Relaxed structures: amorphous La75Mg25 oxide

A learned potential made each cell by melting and quenching, and DFT then relaxed it at 0 K.

A cell of the glass, with its volume free (La32Mg11O59), relaxed in r2SCAN+rVV10:
102
Lattice="11.8318 0 0 0 11.8318 0 0 0 11.8318" pbc="T T T"
O 6.75 4.428 0.143
La 4.851 10.816 0.142
O 3.758 4.029 0.233
O 1.056 10.977 0.297
O 1.032 2.035 0.407
O 9.885 0.689 0.471
Mg 8.487 5.33 0.742
O 11.747 7.24 0.796
La 5.639 2.491 0.921
Mg 2.325 3.293 1.359
O 7.815 7.083 1.428
La 4.794 5.97 1.492
La 10.693 2.891 1.84
Mg 0.827 5.929 1.995
O 3.606 10.151 2.018
O 10.217 9.753 2.114
La 1.918 0.25 2.22
O 6.096 0.409 2.226
O 2.683 6.514 2.246
La 1.838 8.71 2.345
O 0.94 4.097 2.438
La 8.461 11.581 2.493
O 9.432 4.981 2.552
La 10.012 7.49 2.599
O 3.248 2.153 2.687
O 5.805 3.829 3.089
O 8.972 2.023 3.19
Mg 7.205 7.562 3.222
O 7.184 9.519 3.172
O 0.395 1.393 3.583
O 5.475 6.876 3.575
O 0.375 6.994 3.669
O 1.243 10.356 3.775
La 5.004 9.741 3.92
La 5.13 1.546 4.105
La 8.103 4.01 4.208
Mg 5.107 5.111 4.346
La 1.739 3.15 4.483
Mg 2.23 6.541 4.46
O 8.788 7.545 4.547
O 3.187 8.283 4.489
O 8.845 11.13 4.831
La 11.256 11.405 4.913
Mg 8.076 9.338 5.032
O 3.346 5.114 5.124
O 4.225 11.506 5.148
O 6.853 2.251 5.586
La 11.027 6.645 5.838
O 3.63 2.413 5.903
O 0.353 4.409 5.855
O 6.308 5.288 5.913
O 6.334 9.079 5.965
O 9.316 4.795 6.061
O 11.246 9.152 6.087
La 1.823 9.271 6.094
La 4.866 7.198 6.391
O 1.53 6.924 6.47
O 1.25 11.464 6.714
La 8.158 0.575 6.755
O 10.592 0.791 6.772
La 5.536 3.449 7.081
La 3.354 0.523 7.203
La 10.625 3.126 7.181
La 2.057 4.839 7.496
O 3.719 8.929 7.635
La 8.209 6.029 7.873
O 5.652 0.415 8.095
O 4.114 5.832 8.148
O 10.28 7.189 8.091
O 8.343 10.51 8.069
Mg 0.333 0.627 8.201
O 0.916 2.638 8.194
La 10.55 9.486 8.314
La 5.997 9.836 8.26
O 8.809 1.683 8.7
O 6.534 7.541 8.705
O 6.91 4.279 8.779
O 10.037 4.463 8.865
O 4.289 2.915 9.074
O 2.092 0.441 9.29
O 1.495 5.587 9.626
La 2.875 7.76 9.599
O 0.776 8.916 9.747
Mg 5.39 1.376 9.775
O 11.198 11.547 9.768
La 5.173 5.069 10.107
La 2.305 2.501 10.232
La 8.487 3.37 10.296
La 11.042 5.984 10.257
Mg 1.768 10.641 10.256
La 8.595 11.704 10.282
O 8.604 6.137 10.536
O 9.363 9.235 10.536
O 3.499 9.769 10.512
O 6.652 10.255 10.613
O 6.932 1.558 10.978
La 7.372 7.964 11.015
O 4.851 7.066 11.32
O 4.169 1.092 11.369
Mg 11.661 0.637 11.468
O 10.113 4.215 11.809
La 11.149 9.457 11.827

A cell of the glass, with its volume free (La32Mg10O58), relaxed in r2SCAN+rVV10:
100
Lattice="11.7604 0 0 0 11.7604 0 0 0 11.7604" pbc="T T T"
O 0.238 3.499 0.042
La 11.255 6.87 0.049
O 0.258 9.174 0.003
O 6.158 11.054 0.298
Mg 1.73 10.37 0.499
O 9.84 11.074 0.543
Mg 9.956 3.859 0.591
Mg 5.924 6.458 0.722
La 7.999 0.709 0.842
O 7.863 3.224 0.771
O 4.567 7.81 1.108
La 5.443 3.484 1.31
O 3.327 2.128 1.369
O 1.348 6.505 1.411
O 3.421 10.787 1.38
O 10.075 2.127 1.646
Mg 8.408 7.108 1.585
O 0.654 11.57 1.62
O 3.697 5.047 1.652
O 9.908 5.509 1.695
Mg 11.06 9.959 1.662
La 1.674 3.838 1.932
O 10.085 8.212 2.035
O 6.871 5.633 2.218
La 5.489 9.92 2.297
O 7.24 8.398 2.617
La 3.201 6.889 2.911
La 2.496 0.402 3.1
O 7.508 11.373 3.143
La 8.426 3.945 3.175
O 0.895 2.299 3.45
O 6.21 2.816 3.482
La 11.336 6.649 3.505
La 10.666 0.958 3.584
O 10.958 10.407 3.622
La 8.86 9.534 3.887
O 1.458 5.458 4.099
O 4.624 8.565 4.081
La 6.319 6.863 4.184
O 2.067 10.27 4.531
O 4.382 0.319 4.641
O 8.953 2.184 4.702
O 10.128 5.063 4.652
O 4.396 5.531 4.717
La 6.849 0.882 5.047
Mg 5.551 3.955 4.96
O 7.319 4.95 5.167
O 8.012 7.877 5.374
La 0.096 3.499 5.552
O 10.942 7.786 5.595
O 11.641 0.851 5.8
Mg 9.271 6.459 5.76
La 3.965 9.939 5.817
La 0.174 10.155 5.819
O 2.347 3.303 6.158
O 9.375 10.584 6.161
La 2.701 5.605 6.381
La 3.549 1.551 6.608
O 5.533 2.819 6.588
O 6.152 10.79 6.623
La 8.217 3.678 6.903
O 0.555 5.193 7.246
O 3.12 8.149 7.205
La 7.711 9.258 7.24
O 7.934 1.333 7.308
O 10.403 3.064 7.42
O 2.334 11.336 7.48
La 10.169 0.79 7.583
O 9.265 6.068 7.637
La 11.347 7.181 8.003
Mg 4.478 7.301 8.398
O 11.694 9.595 8.354
O 3.752 5.518 8.521
O 6.364 7.712 8.601
La 6.754 0.455 9.044
Mg 1.788 0.822 9.012
O 7.252 4.007 8.996
O 3.401 1.925 9.055
La 2.353 9.631 9.064
La 4.973 3.712 9.182
O 0.036 1.529 9.346
La 11.602 3.947 9.311
O 7.909 10.204 9.411
O 4.703 10.788 9.568
La 8.044 6.197 9.66
O 9.967 7.722 9.92
O 0.849 6.194 10.029
O 3.785 8.07 10.076
La 10.149 9.945 10.235
O 8.73 1.205 10.311
O 9.626 4.443 10.491
Mg 8.002 3.062 10.553
La 5.926 9.089 10.634
O 1.876 11.454 10.623
O 5.916 2.063 10.843
O 5.221 5.153 11.136
La 3.046 6.236 11.147
La 4.085 0.558 11.324
O 7.441 7.354 11.615
La 11.507 1.151 11.715

A cell of the glass, with its volume free (La32Mg11O59), relaxed in r2SCAN+rVV10:
102
Lattice="11.7851 0 0 0 11.7851 0 0 0 11.7851" pbc="T T T"
O 2.296 4.558 0.028
O 8.372 1.211 0.173
La 3.427 10.731 0.224
O 1.091 7.247 0.28
O 2.864 1.096 0.356
La 4.145 6.043 0.574
Mg 9.697 2.552 0.772
O 1.2 10.162 0.82
O 6.564 6.596 0.896
O 11.56 2.192 1.046
La 8.217 8.247 0.972
La 7.279 4.452 1.178
O 5.733 11.524 1.157
La 0.24 5.219 1.274
O 3.88 8.549 1.45
La 4.528 2.175 1.546
O 9.966 6.872 1.589
O 9.582 10.179 1.757
La 11.689 11.663 2.118
La 1.742 8.322 2.388
La 8.003 0.489 2.512
O 5.04 4.78 2.476
O 8.86 2.736 2.564
O 1.612 6.121 2.804
La 5.426 9.817 2.799
O 6.298 2.015 3.065
Mg 9.609 6.006 3.266
O 11.037 4.699 3.385
O 3.776 11.216 3.439
O 3.415 2.422 3.534
O 7.327 8.381 3.524
O 7.839 5.236 3.641
O 0.277 9.857 3.667
La 5.899 6.47 3.921
Mg 4.175 4.071 4.027
O 9.769 0.236 4.071
O 0.625 0.817 4.08
Mg 7.304 3.363 4.118
La 9.762 9.284 4.096
La 10.551 2.602 4.313
O 6.804 11.174 4.464
O 4.385 8.511 4.626
Mg 1.944 2.012 4.677
O 10.163 7.078 4.828
La 5.076 1 5.03
La 0.742 5.711 4.997
La 2.552 10.248 5.113
O 3.397 5.391 5.155
O 5.597 3.529 5.343
O 0.872 3.438 5.467
Mg 11.425 11.564 5.477
O 1.561 7.999 5.564
O 8.475 3.078 5.658
La 6.289 9.109 6.013
O 6.331 6.508 6.219
La 8.521 0.496 6.347
O 2.96 1.492 6.276
La 8.779 5.718 6.256
O 10.105 10.157 6.258
O 10.817 1.319 6.636
La 3.438 7.154 6.588
O 4.379 10.84 6.562
O 1.015 10.865 6.813
Mg 6.787 3.363 6.976
La 3.603 3.653 7.032
O 10.804 5.25 7.148
O 6.432 1.428 7.155
La 0.097 8.675 7.441
O 7.379 10.457 7.376
O 2.049 5.248 7.614
La 0.075 3.3 7.684
O 5.246 8.347 7.992
O 8.439 7.253 8.114
La 2.43 0.282 8.233
O 8.113 4.368 8.331
Mg 10.948 0.141 8.388
O 5.411 4.15 8.384
O 2.218 8.162 8.387
La 5.697 11.403 8.599
O 9.05 0.547 8.734
La 6.257 6.333 8.718
La 8.729 9.537 9.009
O 3.139 2.442 9.139
O 0.528 1.288 9.152
Mg 3.857 8.618 9.317
O 11.094 10.128 9.255
O 11.552 7.303 9.412
La 9.815 5.773 9.632
La 8.135 2.354 9.755
La 1.734 6.093 9.758
O 3.655 10.524 9.757
Mg 4.869 2.994 9.949
O 0.001 4.343 9.911
O 4.174 6.815 10.146
O 6.031 1.382 10.183
O 7.01 10.263 10.333
O 9.236 7.969 10.779
La 1.34 2.5 11.028
La 11.433 8.85 11.208
Mg 6.877 0.064 11.414
O 9.023 4.029 11.384
O 5.423 3.862 11.645

A cell of the glass, with its volume free (La32Mg11O59), relaxed in r2SCAN+rVV10:
102
Lattice="11.852 0 0 0 11.852 0 0 0 11.852" pbc="T T T"
O 3.04 1.452 0.002
O 6.248 3.503 0.045
O 7.227 7.099 0.069
O 1.136 7.264 0.229
Mg 0.012 8.822 0.222
O 4.883 9.42 0.431
O 1.245 10.382 0.393
O 10.876 4.961 0.647
O 4.21 6.74 0.59
O 9.202 2.696 0.657
La 8.019 0.684 0.922
La 8.245 4.81 1.012
Mg 2.016 0.257 1.19
Mg 5.796 7.664 1.217
La 2.849 8.608 1.398
La 4.773 2.171 1.591
Mg 3.176 5.372 1.566
La 11.348 2.487 1.721
O 10.598 8.667 1.686
O 7.941 10.255 1.65
O 3.637 0.187 2.398
La 11.602 6.283 2.375
O 0.775 0.644 2.63
O 9.174 6.195 2.739
La 5.57 10.557 2.747
O 6.512 0.973 2.785
O 9.676 1.045 2.776
O 4.152 4.145 2.76
La 10.938 10.861 2.768
O 2.186 6.62 2.884
O 6.257 8.179 2.95
O 0.668 4.011 2.984
La 8.542 8.434 3.185
O 7.362 3.971 3.412
O 3.426 9.468 3.485
La 8.096 1.918 4.321
Mg 5.634 4.512 4.312
O 0.6 9.858 4.256
La 2.341 11.574 4.395
O 9.501 10.313 4.486
Mg 11.52 3.918 4.601
La 2.619 4.612 4.569
O 11.189 5.812 4.768
O 4.854 6.262 4.899
Mg 5.934 7.922 4.91
La 2.105 8.071 4.89
La 8.763 5.362 4.975
O 6.247 10.01 4.991
O 9.962 3.064 5.339
O 7.897 7.495 5.307
Mg 7.954 10.738 5.587
O 4.323 3.608 5.657
O 0.941 3.676 6.015
O 0.705 0.206 6.173
O 3.704 0.419 6.338
O 7.318 0.655 6.276
O 6.893 4.296 6.261
La 11.187 10.045 6.384
O 2.427 6.283 6.511
O 2.768 9.723 6.473
O 0.279 8.015 6.689
La 5.292 2.04 7.014
La 11.475 2.017 7.012
La 4.975 10.371 7.005
La 0.064 5.677 7.13
O 5.615 8.073 7.061
La 4.706 5.814 7.158
O 8.844 10.046 7.199
O 9.446 5.953 7.525
Mg 2.088 11.525 7.533
La 7.987 7.909 7.617
La 7.823 4.421 8.399
La 2.002 8.316 8.357
O 0.718 10.261 8.433
O 10.39 0.706 8.618
La 8.077 11.705 8.741
O 5.57 0.386 8.83
O 11.658 3.533 8.925
O 5.16 3.458 9.038
O 6.487 6.225 8.96
O 3.865 9.721 9.145
O 2.138 0.756 9.184
O 7.874 2.178 9.327
O 0.856 6.344 9.32
O 3.648 6.726 9.473
O 7.288 9.431 9.524
La 5.368 8.234 10.066
La 11.676 11.324 10.187
Mg 6.162 2.146 10.259
La 9.978 2.601 10.31
La 1.86 2.739 10.27
O 8.974 4.799 10.432
La 10.803 6.204 10.523
O 10.652 8.659 10.579
La 4.118 11.582 10.569
La 5.129 5.093 10.777
Mg 2.209 6.241 10.77
O 9.272 11.439 10.992
O 0.095 1.643 11.427
La 8.595 9.165 11.524
O 2.834 4.545 11.562
O 5.914 0.757 11.658

A cell of the glass, with its volume free (La32Mg10O58), relaxed in r2SCAN+rVV10:
100
Lattice="11.8024 0 0 0 11.8024 0 0 0 11.8024" pbc="T T T"
O 0.02 2.867 0.115
Mg 7.205 11.625 0.2
O 1.727 6.764 0.255
O 9.046 11.056 0.323
Mg 1.971 2.646 0.423
La 0.931 9.174 0.436
La 4.102 5.219 0.614
La 4.031 11.575 0.863
La 6.081 8.461 1.021
O 7.788 6.261 1.211
La 6.501 2.57 1.511
O 11.1 5.436 1.54
La 9.801 7.42 1.496
O 10.906 0.713 1.841
O 7.03 0.281 2.066
O 2.205 3.779 2.058
O 1.979 10.772 2.13
O 8.033 8.879 2.287
O 4.554 1.484 2.435
O 3.79 6.928 2.427
O 4.837 9.927 2.403
La 10.989 3.19 2.487
O 0.117 8.262 2.605
O 5.364 4.46 2.664
La 9.005 11.161 2.724
La 1.32 6.016 2.76
O 8.647 3.213 2.928
La 7.581 5.243 3.439
La 2.955 8.981 3.354
La 0.465 11.8 3.629
Mg 4.681 5.95 3.838
La 3.502 2.877 3.975
La 5.705 11.505 4.055
Mg 7.852 8.37 4.159
O 0.226 4.549 4.343
O 10.805 1.776 4.428
O 9.545 9.628 4.486
O 7.92 0.295 4.697
O 9.239 6.646 4.652
O 6.234 6.884 4.685
O 1.813 1.414 4.805
O 1.888 7.355 4.788
O 6.717 9.645 5.108
O 3.804 4.874 5.179
La 11.465 8.459 5.159
O 3.887 10.071 5.17
La 8.667 2.311 5.346
O 7.097 4.033 5.406
Mg 10.643 5.288 5.435
O 4.701 1.298 5.606
O 0.656 10.557 5.626
La 2.789 11.723 6.343
La 5.094 8.42 6.385
La 8.431 10.527 6.409
La 0.123 2.375 6.452
La 2.001 5.772 6.631
O 9.993 3.949 6.724
O 11.405 6.575 6.661
La 5.559 4.681 6.939
La 8.628 6.892 7.038
O 9.922 0.841 7.126
O 1.972 3.54 7.3
O 10.147 8.903 7.301
Mg 5.468 1.229 7.446
O 4.113 6.522 7.61
O 7.171 8.525 7.557
O 6.988 0.124 7.82
O 1.147 0.783 8.041
La 11.325 10.888 8.16
O 3.927 0.506 8.348
O 7.526 5.341 8.282
O 5.354 2.934 8.461
O 4.382 9.34 8.526
Mg 8.605 0.891 8.616
Mg 9.211 4.145 8.574
O 1.263 9.142 8.769
La 11.379 7.487 8.914
La 3.011 2.599 9.139
O 1.428 6.196 9.052
La 6.445 9.99 9.334
O 9.225 10.973 9.364
O 8.52 2.582 9.514
O 10.065 5.587 9.655
La 3.269 7.547 9.7
La 2.543 10.974 9.656
Mg 6.59 2.767 10.045
O 0.212 11.013 10.648
La 7.385 6.037 10.669
O 7.725 8.423 10.751
Mg 9.298 9.622 10.826
O 2.605 4.042 10.967
La 0.366 5.108 11.109
O 5.128 6.906 11.127
O 2.691 1.122 11.193
O 10.698 8.297 11.301
La 10.68 0.836 11.365
O 6.325 1.374 11.358
O 6.127 4.16 11.414
O 3.012 9.543 11.377
O 5.809 10.379 11.522

A cell of the glass, with its volume free (La32Mg11O59), relaxed in r2SCAN+rVV10:
102
Lattice="11.8429 0 0 0 11.8429 0 0 0 11.8429" pbc="T T T"
La 5.277 2.165 0.076
O 0.163 3.434 0.121
Mg 6.406 5.776 0.098
O 1.641 6.217 0.635
O 10.667 7.715 0.621
O 8.634 10.063 0.579
O 2.082 9.148 0.768
O 7.541 1.014 0.87
La 2.2 4.012 1.037
La 10.704 5.369 0.951
O 11.352 0.244 1.22
O 6.57 4.039 1.171
La 1.918 11.459 1.288
La 3.679 7.313 1.507
O 9.425 3.221 1.581
La 8.237 8.007 1.725
La 5.846 11.231 1.852
O 6.008 6.722 2.046
O 1.923 1.931 2.406
O 5.324 1.882 2.431
La 9.456 11.312 2.408
La 11.428 2.382 2.48
Mg 5.538 4.864 2.598
O 3.634 5.129 2.593
La 0.159 8.281 2.57
O 9.27 6.182 2.768
La 7.595 2.584 2.915
O 0.32 4.71 2.907
O 3.807 11.232 3.03
O 6.642 9.46 3.115
O 9.835 9.241 3.217
O 2.524 7.792 3.399
O 0.903 10.325 3.423
O 7.524 0.351 3.582
La 3.674 1.727 4.014
O 10.481 0.997 4.186
O 6.483 4.505 4.264
Mg 8.278 5.41 4.3
Mg 11.007 5.283 4.409
La 5.991 7.507 4.456
O 9.513 3.965 4.612
La 2.902 9.718 4.616
La 2.344 5.77 4.671
O 11.135 7.26 4.806
Mg 9.446 8.306 4.894
La 6.706 10.982 5.32
O 7.999 7.002 5.434
La 0.154 11.506 5.354
O 3.39 3.636 5.516
O 2.101 0.9 5.655
O 4.444 6.336 5.668
O 5.062 9.25 5.655
Mg 5.175 4.53 5.818
O 5.001 0.664 5.983
O 0.41 4.913 6.012
O 1.973 7.655 6.129
O 8.478 9.599 6.136
La 9.499 2.339 6.192
La 1.424 2.942 6.722
O 7.876 0.688 6.945
O 2.479 10.3 6.921
Mg 3.418 0.125 6.976
O 11.373 9.908 6.969
O 11.317 1.228 7.107
La 11.782 7.235 7.072
La 3.823 8.054 7.421
Mg 7.868 8.151 7.376
O 5.879 4.011 7.559
La 9.483 10.926 7.793
La 5.983 1.746 7.918
O 9.438 3.605 8.075
O 9.452 7.228 8.209
O 6.244 7.275 8.199
La 8.068 5.333 8.671
O 3.852 0.66 8.822
O 2.841 6.421 8.813
La 1.066 10.459 8.819
O 1.65 2.997 8.903
O 7.91 9.596 9.08
O 0.29 8.247 9.325
La 4.387 4.887 9.402
O 3.477 9.363 9.619
La 11.255 3.143 9.694
O 10.526 10.603 9.92
O 6.676 1.531 10.08
Mg 2.587 1.673 10.093
La 6.028 8.422 10.203
O 6.595 4.582 10.337
La 9.877 8.344 10.345
Mg 4.164 11.117 10.313
O 1.149 0.326 10.445
O 9.824 1.471 10.486
O 9.751 4.833 10.636
La 2.02 7.63 10.654
La 7.987 11.495 10.758
O 3.539 3.333 10.964
Mg 11.176 0.208 11.118
O 4.646 6.606 11.21
O 7.694 7.233 11.334
O 5.813 10.527 11.294
La 8.303 3.075 11.364
O 3.664 0.502 11.768
